Relaxed point defects in In6Li6Mg6Te17Se (P1)

Each is one defect in a periodic cell, named by the atoms that it adds and removes. Nearby atoms may have rearranged, and its site needn't be the most stable one. Unless it was free, the lattice is the bulk crystal's, which may come from another functional.

One Se vacancy (In12Li12Mg12SeTe34, charge -2), relaxed in r2SCAN:
71
Lattice="13.6635 -0.0204 -0.0123 0.0048 -0.0068 14.8464 -6.8355 -11.772 -7.4247" pbc="T T T"
Te -4.337 -9.293 -4.5
Te 4.578 -9.261 -4.519
Te -0.142 -9.222 -4.432
In 6.912 -10.44 -3.66
Li 9.199 -6.624 -3.703
Mg 4.573 -6.632 -3.626
In 0.1 -6.498 -3.627
Li 2.219 -10.49 -3.46
Mg -2.29 -10.781 -3.011
Te 6.903 -2.662 -0.976
Te 2.448 -2.556 -0.991
Te 4.587 -6.661 -0.856
Te 9.282 -6.635 -0.919
Te 11.432 -2.482 -0.876
Te 1.641 -10.356 -0.816
Te 7.066 -10.384 -0.818
Te 0.143 -6.354 -0.843
Mg -3.796 -9.4 -0.126
In 6.892 -5.397 -0.079
Li 4.212 -9.326 -0.038
Mg -2.17 -5.128 0.004
Li 2.469 -5.139 0.049
In 0.187 -1.306 -0.029
Mg 4.64 -1.192 -0.02
In -0.814 -9.099 0.083
Li 9.103 -1.241 0.081
Te 4.625 -9.253 2.748
Te -4.333 -9.241 2.742
Te 6.951 -5.336 2.788
Te -2.189 -5.226 2.832
Te 2.385 -5.237 2.812
Te 0.154 -1.339 2.833
Te 4.676 -1.347 2.763
Te 9.214 -1.279 2.815
Te 0.138 -9.185 2.996
In 6.947 -10.44 3.627
Mg 4.588 -6.65 3.722
Li 9.257 -6.646 3.709
In 6.982 -2.64 3.672
Mg 11.445 -2.613 3.734
In 0.136 -6.536 3.766
Li 2.438 -2.682 3.783
Li 2.418 -10.482 3.931
Mg -2.122 -10.47 3.955
Te 6.935 -10.406 6.523
Te 4.587 -6.686 6.504
Te 9.21 -6.596 6.523
Te 2.391 -2.711 6.525
Te 6.851 -2.601 6.506
Te 11.41 -2.477 6.539
Se -2.214 -10.464 6.588
Te 2.239 -10.457 6.65
Te 0.032 -6.496 6.629
Mg 4.503 -0.885 6.982
In 6.804 -5.306 7.341
In 0.19 -1.31 7.369
Li 9.054 -1.086 7.436
Mg -4.332 -9.234 7.526
Li 2.422 -5.289 7.495
Mg -2.248 -5.107 7.474
In 0.003 -9.201 7.56
Li 4.521 -9.223 7.571
Te 4.698 -1.167 10.008
Te 2.381 -5.283 10.221
Te 6.894 -5.288 10.205
Te 0.154 -1.363 10.243
Te 9.241 -1.26 10.2
Te -2.227 -5.217 10.261
In 6.938 -2.55 10.986
Li 2.516 -2.632 11.067
Mg 11.441 -2.606 11.166

One Se vacancy (In12Li12Mg12SeTe34, charge -1, atomic moments summing to 0.3 μB), relaxed in r2SCAN:
71
Lattice="13.6635 -0.0204 -0.0123 0.0048 -0.0068 14.8464 -6.8355 -11.772 -7.4247" pbc="T T T"
Te -4.302 -9.257 -4.485
Te 4.61 -9.257 -4.528
Te -0.028 -9.203 -4.506
In 6.943 -10.434 -3.66
Li 9.203 -6.594 -3.703
Mg 4.556 -6.628 -3.626
In 0.084 -6.481 -3.643
Li 2.287 -10.507 -3.491
Mg -2.147 -10.7 -3.254
Te 4.551 -6.65 -0.859
Te 9.233 -6.539 -0.923
Te 2.443 -2.606 -0.937
Te 6.908 -2.639 -0.941
Te 11.458 -2.478 -0.879
Te 1.666 -10.423 -0.846
Te 7.111 -10.352 -0.81
Te 0.023 -6.532 -0.846
In -0.873 -9.325 -0.1
Li 4.22 -9.298 -0.038
Mg -3.978 -9.165 0.032
In 6.826 -5.36 -0.043
Mg -2.181 -5.103 0.017
In 0.201 -1.291 -0.02
Mg 4.63 -1.2 0.001
Li 2.364 -5.228 0.056
Li 9.13 -1.221 0.051
Te 4.6 -9.245 2.739
Te -4.374 -9.207 2.842
Te 0.015 -9.184 2.832
Te 2.352 -5.258 2.812
Te 6.913 -5.341 2.813
Te -2.224 -5.2 2.829
Te 4.672 -1.368 2.801
Te 0.177 -1.327 2.844
Te 9.226 -1.277 2.788
In 6.896 -10.434 3.664
In 0.084 -6.551 3.705
Li 9.233 -6.601 3.741
In 7.011 -2.645 3.665
Mg 11.464 -2.589 3.731
Li 2.32 -10.455 3.807
Mg 4.552 -6.657 3.751
Li 2.426 -2.706 3.789
Mg -2.147 -10.47 3.981
Te 2.24 -10.461 6.535
Te 6.936 -10.388 6.55
Te 4.572 -6.676 6.531
Te 9.217 -6.583 6.54
Te 2.472 -2.623 6.53
Te 6.97 -2.648 6.513
Te 11.484 -2.462 6.539
Se -2.21 -10.47 6.605
Te 0.027 -6.511 6.572
Mg 4.688 -1.082 7.196
In 6.808 -5.341 7.372
In 0.238 -1.277 7.41
Mg -4.318 -9.215 7.526
In 0.034 -9.204 7.49
Li 4.499 -9.24 7.549
Li 2.407 -5.25 7.475
Mg -2.228 -5.1 7.466
Li 9.136 -1.129 7.457
Te 4.689 -1.202 10.094
Te 2.364 -5.268 10.22
Te 6.887 -5.297 10.23
Te 9.238 -1.273 10.207
Te -2.229 -5.207 10.252
Te 0.172 -1.347 10.27
In 6.965 -2.575 11.032
Li 2.496 -2.657 11.138
Mg 11.451 -2.598 11.169

One Te vacancy (In12Li12Mg12Se2Te33, charge -1, atomic moments summing to 0.6 μB), relaxed in r2SCAN:
71
Lattice="13.6635 -0.0204 -0.0123 0.0048 -0.0068 14.8464 -6.8355 -11.772 -7.4247" pbc="T T T"
Te -4.359 -9.163 -4.578
Te 0.084 -9.198 -4.609
Te 4.79 -9.286 -4.438
In 0.073 -6.491 -3.774
Li 2.436 -10.471 -3.676
Mg 4.556 -6.67 -3.654
Li 9.2 -6.59 -3.671
Mg -2.187 -10.493 -3.538
In 7.07 -10.432 -3.148
Te 2.081 -10.55 -0.963
Se -2.333 -10.509 -0.9
Te 9.05 -6.768 -0.885
Te -0.063 -6.555 -0.902
Te 4.485 -6.596 -0.874
Te 2.418 -2.585 -0.889
Te 6.928 -2.643 -0.883
Te 11.478 -2.602 -0.868
Mg -4.698 -9.57 -0.145
In -0.102 -9.245 -0.021
In 6.761 -5.355 0
Mg -2.368 -5.244 0.041
Mg 4.622 -1.181 0
Li 9.192 -1.245 0.027
Li 4.132 -9.107 0.114
Li 2.301 -5.198 0.054
In 0.17 -1.311 0.092
Te -4.511 -9.258 2.707
Te -0.021 -9.204 2.838
Te 4.623 -9.232 2.793
Te 2.365 -5.283 2.802
Te 6.874 -5.305 2.848
Te -2.271 -5.194 2.843
Te 4.681 -1.302 2.813
Te 9.258 -1.302 2.765
Te 0.194 -1.281 2.905
Li 9.179 -6.651 3.699
In 0.06 -6.493 3.677
In 7.018 -2.593 3.679
Li 2.353 -10.479 3.786
In 6.861 -10.538 3.753
Mg 4.55 -6.664 3.833
Li 2.427 -2.694 3.789
Mg 11.513 -2.548 3.789
Mg -2.295 -10.519 3.875
Se -2.233 -10.454 6.523
Te 2.278 -10.458 6.513
Te 0.011 -6.515 6.532
Te 9.246 -6.52 6.508
Te 2.408 -2.552 6.52
Te 6.995 -2.619 6.538
Te 6.908 -10.413 6.592
Te 4.565 -6.648 6.608
Te 11.686 -2.327 6.556
In 0.411 -0.647 7.269
In 0.031 -9.22 7.379
In 6.836 -5.325 7.388
Mg -2.192 -4.973 7.431
Mg 4.636 -1.248 7.384
Mg -4.344 -9.176 7.488
Li 2.373 -5.16 7.469
Li 9.277 -1.283 7.486
Li 4.524 -9.226 7.641
Te 6.898 -5.307 10.247
Te -2.249 -5.196 10.233
Te 2.372 -5.245 10.235
Te 0.151 -1.344 10.217
Te 4.662 -1.318 10.226
Te 9.238 -1.297 10.232
In 6.99 -2.616 11.1
Li 2.391 -2.654 11.211
Mg 11.499 -2.583 11.175

One interstitial Mg atom (In12Li12Mg13Se2Te34, charge +1, atomic moments summing to 0.6 μB), relaxed in r2SCAN:
73
Lattice="13.6635 -0.0204 -0.0123 0.0048 -0.0068 14.8464 -6.8355 -11.772 -7.4247" pbc="T T T"
Te -4.397 -9.16 -4.592
Te 0.077 -9.111 -4.583
Te 4.595 -9.147 -4.587
In 6.926 -10.48 -3.775
Li 9.213 -6.556 -3.662
Li 2.318 -10.504 -3.574
Mg -2.161 -10.489 -3.503
Mg 4.647 -6.568 -3.546
In 0.017 -6.509 -3.544
Te 2.363 -2.827 -0.97
Te 2.245 -10.497 -0.884
Se -2.209 -10.396 -0.874
Te 6.846 -10.378 -0.931
Te 9.16 -6.52 -0.901
Te 11.404 -2.567 -0.863
Te 4.553 -6.553 -0.815
Te 6.932 -2.534 -0.842
Te 0.02 -6.5 -0.721
In 0.171 -1.436 -0.069
Mg -4.394 -9.178 -0.043
In 0.054 -9.224 0.049
Li 4.465 -9.168 0.03
In 6.816 -5.255 0.022
Mg 4.483 -1.323 -0.045
Mg -2.289 -5.152 0.141
Li 9.223 -1.079 0.065
Li 2.365 -5.287 0.211
Te 4.605 -9.217 2.773
Te -4.465 -9.135 2.755
Te 0.122 -1.355 2.791
Te 4.649 -1.26 2.784
Te 9.219 -1.276 2.794
Te 0.006 -9.245 2.913
Te 6.869 -5.278 2.873
Te -2.246 -5.239 2.927
Te 2.348 -5.248 2.928
In 6.89 -10.458 3.623
Li 2.417 -2.619 3.736
In 6.965 -2.574 3.676
Mg -2.341 -10.57 3.794
Mg 4.551 -6.659 3.802
Li 9.158 -6.574 3.779
In 0.082 -6.544 3.778
Mg 11.423 -2.605 3.768
Li 2.407 -10.401 3.918
Se -2.587 -10.708 6.358
Te 2.431 -2.43 6.449
Te 6.983 -10.546 6.471
Te 6.927 -2.579 6.54
Te 0.053 -6.639 6.63
Te 4.558 -6.619 6.627
Te 9.168 -6.554 6.554
Te 11.445 -2.57 6.563
Te 2.453 -10.2 6.678
Li 2.345 -4.982 7.241
In -0.273 -9.567 7.304
Mg -4.404 -9.215 7.436
In 0.124 -1.278 7.391
Mg 4.648 -1.115 7.414
Li 4.918 -9.229 7.498
Mg -2.193 -5.186 7.509
In 6.832 -5.249 7.473
Li 9.185 -1.235 7.553
Mg 2.434 -7.904 8.419
Te 2.351 -5.498 10.076
Te 0.142 -1.364 10.235
Te 4.623 -1.373 10.2
Te 6.936 -5.25 10.302
Te -2.222 -5.193 10.303
Te 9.207 -1.192 10.297
Li 2.411 -2.773 11.107
Mg 11.416 -2.572 11.187
In 6.984 -2.547 11.157

Se in place of one Li atom (In12Li11Mg12Se3Te34, charge +1), loosely relaxed in r2SCAN:
72
Lattice="13.6635 -0.0204 -0.0123 0.0048 -0.0068 14.8464 -6.8355 -11.772 -7.4247" pbc="T T T"
Te -4.452 -9.174 -4.588
Te 4.546 -9.222 -4.574
Te 0.033 -9.231 -4.549
In 6.852 -10.46 -3.763
In 0.076 -6.523 -3.763
Mg 4.555 -6.593 -3.681
Li 9.14 -6.585 -3.674
Li 2.361 -10.569 -3.558
Mg -2.253 -10.515 -3.525
Te 6.94 -2.579 -0.951
Se -2.251 -10.499 -0.878
Te 6.919 -10.482 -0.9
Te 0.016 -6.566 -0.896
Te 4.544 -6.558 -0.917
Te 9.149 -6.589 -0.915
Te 2.437 -2.644 -0.916
Te 11.46 -2.583 -0.911
Te 2.329 -10.255 -0.741
In 6.796 -5.278 -0.053
Mg -4.387 -9.225 0.031
Mg -2.272 -5.196 0.03
In 0.182 -1.353 -0.03
Mg 4.609 -1.201 0.001
In -0.124 -9.213 0.061
Li 4.716 -9.065 0.083
Li 2.356 -5.228 0.062
Li 9.186 -1.284 0.082
Te -4.436 -9.184 2.841
Te 4.63 -9.175 2.77
Te 2.329 -5.267 2.793
Te 6.86 -5.286 2.792
Te -2.287 -5.234 2.822
Te 0.109 -1.361 2.823
Te 4.596 -1.298 2.807
Te 9.129 -1.294 2.8
Te -0.033 -9.203 2.883
Mg 11.375 -2.595 3.649
In 6.866 -10.442 3.707
Li 9.139 -6.582 3.721
In 0.051 -6.478 3.701
Li 2.384 -2.694 3.748
In 6.891 -2.628 3.709
Mg 4.549 -6.604 3.797
Li 2.378 -10.189 3.882
Mg -2.276 -10.52 3.97
Te 2.252 -10.54 6.535
Te 9.105 -6.603 6.482
Te 2.476 -2.684 6.485
Te 11.594 -2.687 6.48
Te 6.952 -2.632 6.521
Se -2.244 -10.473 6.586
Te 6.876 -10.454 6.558
Te 4.507 -6.69 6.556
Te -0.017 -6.586 6.553
In 6.725 -5.305 7.325
In 0.039 -9.28 7.428
Mg -4.395 -9.22 7.449
In 0.265 -1.367 7.399
Mg 4.649 -1.259 7.375
Li 4.478 -9.252 7.526
Mg -2.321 -5.291 7.484
Li 2.344 -5.271 7.453
Se 9.89 -0.769 7.915
Te 2.332 -5.252 10.194
Te 6.898 -5.277 10.185
Te 0.185 -1.337 10.244
Te 4.605 -1.267 10.196
Te -2.279 -5.246 10.263
Te 9.248 -1.12 10.469
In 6.876 -2.614 11.043
Mg 11.555 -2.645 11.149
Li 2.425 -2.704 11.2

Te in place of one Li atom (In12Li11Mg12Se2Te35, charge +2, atomic moments summing to 0.6 μB), relaxed in r2SCAN:
72
Lattice="13.6635 -0.0204 -0.0123 0.0048 -0.0068 14.8464 -6.8355 -11.772 -7.4247" pbc="T T T"
Te -4.448 -9.177 -4.587
Te 0.01 -9.21 -4.576
Te 4.579 -9.203 -4.635
Li 2.354 -10.516 -3.754
In 6.858 -10.467 -3.787
In 0.072 -6.508 -3.771
Mg 4.54 -6.608 -3.664
Li 9.138 -6.603 -3.654
Mg -2.254 -10.511 -3.519
Se -2.26 -10.484 -0.871
Te 6.901 -10.485 -0.919
Te 2.23 -10.176 -0.947
Te 4.513 -6.581 -0.899
Te 9.127 -6.589 -0.904
Te -0.001 -6.521 -0.9
Te 2.451 -2.64 -0.917
Te 6.918 -2.605 -0.891
Te 11.461 -2.572 -0.875
Mg -4.406 -9.218 0.034
In 6.773 -5.316 -0.011
Mg -2.302 -5.189 0.043
In 0.201 -1.351 -0.031
Mg 4.602 -1.193 0.036
In -0.187 -9.139 0.07
Li 4.676 -9.119 0.073
Li 2.344 -5.215 0.067
Li 9.186 -1.292 0.098
Te -4.444 -9.195 2.838
Te 4.623 -9.171 2.767
Te -2.294 -5.266 2.831
Te 2.334 -5.255 2.79
Te 6.866 -5.291 2.829
Te 0.142 -1.367 2.82
Te 4.62 -1.304 2.844
Te 9.152 -1.296 2.814
Te -0.019 -9.207 2.871
Mg 11.407 -2.616 3.568
In 6.865 -10.449 3.702
Li 9.132 -6.603 3.73
In 0.066 -6.475 3.693
In 6.919 -2.625 3.726
Mg 4.542 -6.593 3.796
Li 2.404 -2.696 3.762
Li 2.383 -10.211 3.855
Mg -2.276 -10.508 3.977
Te 11.666 -2.743 6.433
Te 2.227 -10.558 6.506
Te 6.878 -10.458 6.545
Te -0.001 -6.58 6.546
Te 9.099 -6.607 6.484
Te 2.536 -2.697 6.493
Se -2.252 -10.476 6.589
Te 4.513 -6.643 6.554
Te 7.021 -2.6 6.565
In 0.014 -9.275 7.41
In 6.748 -5.303 7.354
In 0.344 -1.354 7.398
Mg 4.684 -1.229 7.399
Mg -4.401 -9.225 7.453
Li 4.496 -9.239 7.466
Mg -2.326 -5.349 7.507
Li 2.34 -5.269 7.478
Te 10.086 -0.657 7.912
Te 6.893 -5.302 10.211
Te 2.337 -5.243 10.21
Te 0.15 -1.347 10.233
Te 4.588 -1.26 10.211
Te -2.298 -5.251 10.272
Te 9.173 -1.196 10.553
In 6.765 -2.683 11.131
Li 2.402 -2.694 11.203
Mg 11.553 -2.675 11.2

Mg in place of one Se atom (In12Li12Mg13SeTe34, charge -4), relaxed in r2SCAN:
72
Lattice="13.6635 -0.0204 -0.0123 0.0048 -0.0068 14.8464 -6.8355 -11.772 -7.4247" pbc="T T T"
Te -4.609 -9.203 -4.712
Te 4.499 -9.164 -4.707
Te -0.083 -9.269 -4.465
Mg -2.45 -10.769 -4.045
In 6.716 -10.46 -3.766
Mg 4.697 -6.54 -3.78
Li 9.131 -6.602 -3.673
In 0.11 -6.52 -3.621
Li 2.375 -10.528 -3.455
Mg -1.927 -10.549 -1.153
Te 4.681 -6.484 -1.013
Te 6.774 -10.491 -0.906
Te 9.32 -6.895 -0.902
Te 7.061 -2.658 -0.911
Te 11.371 -2.679 -0.858
Te 2.367 -2.573 -0.94
Te 2.759 -10.273 -0.801
Te 0.299 -6.307 -0.84
In 0.245 -9.266 -0.252
In 7.018 -5.41 -0.059
Mg 4.695 -1.294 -0.109
Mg -2.16 -5.354 0.011
In 0.075 -1.437 0.045
Mg -4.354 -9.654 0.093
Li 2.592 -5.098 0.109
Li 4.76 -8.907 0.171
Li 9.19 -1.243 0.206
Te 4.612 -1.583 2.625
Te 6.976 -5.302 2.729
Te 0.057 -9.221 2.85
Te -2.175 -5.273 2.814
Te -4.44 -9.294 2.949
Te 4.587 -9.182 2.877
Te 2.405 -5.244 2.857
Te 0.031 -1.4 2.904
Te 9.078 -1.307 2.919
In 0.158 -6.59 3.719
Li 9.217 -6.639 3.692
In 6.825 -10.479 3.765
Mg 4.694 -6.56 3.839
Li 2.386 -2.658 3.836
Mg 11.276 -2.661 3.755
Li 2.312 -10.482 3.868
Mg -2.131 -10.484 4.033
In 6.912 -2.698 4.24
Te 9.31 -6.797 6.412
Te 4.854 -6.362 6.545
Te 2.393 -10.501 6.585
Te 6.857 -10.532 6.603
Te 0.134 -6.548 6.579
Te 11.144 -2.708 6.573
Te 2.183 -2.644 6.602
Se -2.088 -10.515 6.655
Te 6.259 -1.144 6.669
In 7.208 -4.566 6.834
Mg -4.331 -9.327 7.341
Li 4.567 -8.954 7.38
Mg -2.264 -5.362 7.441
Li 2.513 -5.292 7.378
In -0.156 -1.415 7.355
Li 8.957 -0.983 7.438
In 0.191 -9.223 7.532
Mg 3.837 -0.871 7.952
Te 6.971 -5.27 10.038
Te 2.352 -5.343 10.127
Te 0.022 -1.369 10.241
Te 9.172 -1.271 10.199
Te -2.229 -5.286 10.267
Te 4.544 -1.366 10.626
In 6.99 -2.72 11.093
Li 2.257 -2.817 11.19
Mg 11.34 -2.655 11.166

In in place of one Se atom (In13Li12Mg12SeTe34, charge -3), relaxed in r2SCAN:
72
Lattice="13.6635 -0.0204 -0.0123 0.0048 -0.0068 14.8464 -6.8355 -11.772 -7.4247" pbc="T T T"
Te -4.565 -9.126 -4.726
Te 0.051 -9.22 -4.635
Te 4.547 -9.156 -4.632
Mg -2.338 -10.543 -3.879
In 6.809 -10.433 -3.766
In 0.147 -6.535 -3.665
Mg 4.713 -6.545 -3.66
Li 9.151 -6.583 -3.583
Li 2.395 -10.459 -3.457
In -2.093 -10.724 -1.17
Te 6.826 -10.496 -0.901
Te 0.2 -6.531 -0.856
Te 4.679 -6.48 -0.875
Te 2.344 -2.66 -0.94
Te 11.399 -2.674 -0.881
Te 7.07 -2.63 -0.866
Te 2.641 -10.345 -0.778
Te 9.234 -6.824 -0.787
In 0.115 -9.433 -0.16
Mg 4.655 -1.29 -0.227
Mg -2.16 -5.343 -0.009
In 0.095 -1.414 0.023
Mg -4.327 -9.629 0.139
Li 4.709 -8.99 0.127
In 6.97 -5.323 0.095
Li 2.454 -5.209 0.111
Li 9.232 -1.213 0.134
Te 4.481 -1.365 2.533
Te 4.645 -9.112 2.847
Te -2.169 -5.244 2.794
Te -4.43 -9.236 2.942
Te 0.094 -9.184 2.863
Te 2.409 -5.214 2.858
Te 0.032 -1.371 2.883
Te 9.121 -1.235 2.866
Te 6.933 -5.142 2.952
Li 9.249 -6.573 3.733
In 0.157 -6.542 3.721
Li 2.387 -10.475 3.769
In 6.845 -10.452 3.757
Mg 11.301 -2.654 3.761
Li 2.372 -2.636 3.841
In 6.768 -2.381 3.819
Mg 4.62 -6.545 3.943
Mg -2.124 -10.468 3.954
Te 9.343 -6.815 6.42
Te 2.406 -10.505 6.488
Te 6.276 -1.504 6.483
Se -2.096 -10.521 6.569
Te 6.866 -10.515 6.598
Te 0.123 -6.547 6.57
Te 4.813 -6.435 6.634
Te 2.144 -2.736 6.598
Te 11.172 -2.715 6.562
In 7.194 -4.694 6.976
Mg -4.31 -9.335 7.346
In 0.184 -9.245 7.387
In -0.138 -1.409 7.354
Li 8.943 -1.111 7.384
Li 4.538 -9.011 7.451
Mg -2.263 -5.364 7.47
Li 2.494 -5.351 7.475
Mg 3.874 -1.044 7.917
Te 6.981 -5.298 10.118
Te 2.409 -5.299 10.213
Te 0.049 -1.339 10.233
Te 9.181 -1.296 10.164
Te -2.209 -5.286 10.289
Te 4.608 -1.372 10.586
In 7.038 -2.743 11.126
Mg 11.371 -2.643 11.147
Li 2.283 -2.758 11.191

In in place of one Se atom (In13Li12Mg12SeTe34, charge -2, atomic moments summing to 0.4 μB), relaxed in r2SCAN:
72
Lattice="13.6635 -0.0204 -0.0123 0.0048 -0.0068 14.8464 -6.8355 -11.772 -7.4247" pbc="T T T"
Te -4.366 -9.277 -4.593
Te 4.628 -9.166 -4.622
Te -0.009 -9.237 -4.543
In 6.896 -10.414 -3.711
Li 2.388 -10.468 -3.576
Li 9.209 -6.671 -3.65
Mg 4.589 -6.595 -3.593
In 0.126 -6.543 -3.6
Mg -2.186 -10.746 -3.419
Te 2.461 -10.379 -0.895
Te 6.734 -10.435 -0.852
Te 9.123 -6.504 -0.865
Te 2.412 -2.555 -0.942
Te 6.93 -2.457 -0.913
Te 0.164 -6.505 -0.81
Te 4.602 -6.521 -0.83
Te 11.447 -2.605 -0.848
In -2.562 -10.329 -0.707
In -0.031 -9.454 -0.172
Mg 4.596 -1.124 -0.06
Mg -2.167 -5.264 0.041
In 6.835 -5.15 -0.037
In 0.141 -1.36 0.045
Li 4.506 -9.076 0.138
Li 2.407 -5.137 0.057
Li 9.214 -1.231 0.111
Mg -4.689 -9.05 0.29
Te 4.645 -1.432 2.712
Te 6.931 -5.295 2.829
Te 2.378 -5.231 2.816
Te 9.23 -1.299 2.835
Te 0.105 -9.198 2.896
Te 4.559 -9.199 2.864
Te -2.184 -5.253 2.855
Te 0.125 -1.349 2.896
Te -4.527 -9.114 3.09
In 0.15 -6.57 3.74
In 6.981 -2.62 3.7
Mg -2.177 -10.464 3.844
In 6.801 -10.443 3.815
Mg 4.584 -6.588 3.796
Li 9.221 -6.5 3.829
Li 2.405 -2.685 3.802
Mg 11.434 -2.653 3.792
Li 2.322 -10.506 3.869
Se -2.208 -10.429 6.518
Te 2.253 -2.805 6.528
Te 6.914 -2.593 6.543
Te 2.297 -10.495 6.571
Te 4.61 -6.589 6.566
Te 9.218 -6.586 6.58
Te 0.048 -6.549 6.605
Te 11.397 -2.603 6.588
Te 6.853 -10.454 6.656
Mg 4.478 -1.283 7.18
In 6.862 -5.282 7.435
In 0.113 -1.322 7.42
Mg -4.36 -9.246 7.451
In 0.064 -9.244 7.463
Li 4.492 -9.158 7.504
Li 9.168 -1.118 7.451
Li 2.38 -5.34 7.565
Mg -2.211 -5.194 7.554
Te 4.656 -1.266 10.123
Te 9.241 -1.294 10.21
Te -2.209 -5.262 10.336
Te 2.374 -5.264 10.268
Te 6.932 -5.277 10.292
Te 0.13 -1.319 10.289
Li 2.456 -2.64 11.148
In 6.948 -2.545 11.074
Mg 11.443 -2.629 11.192
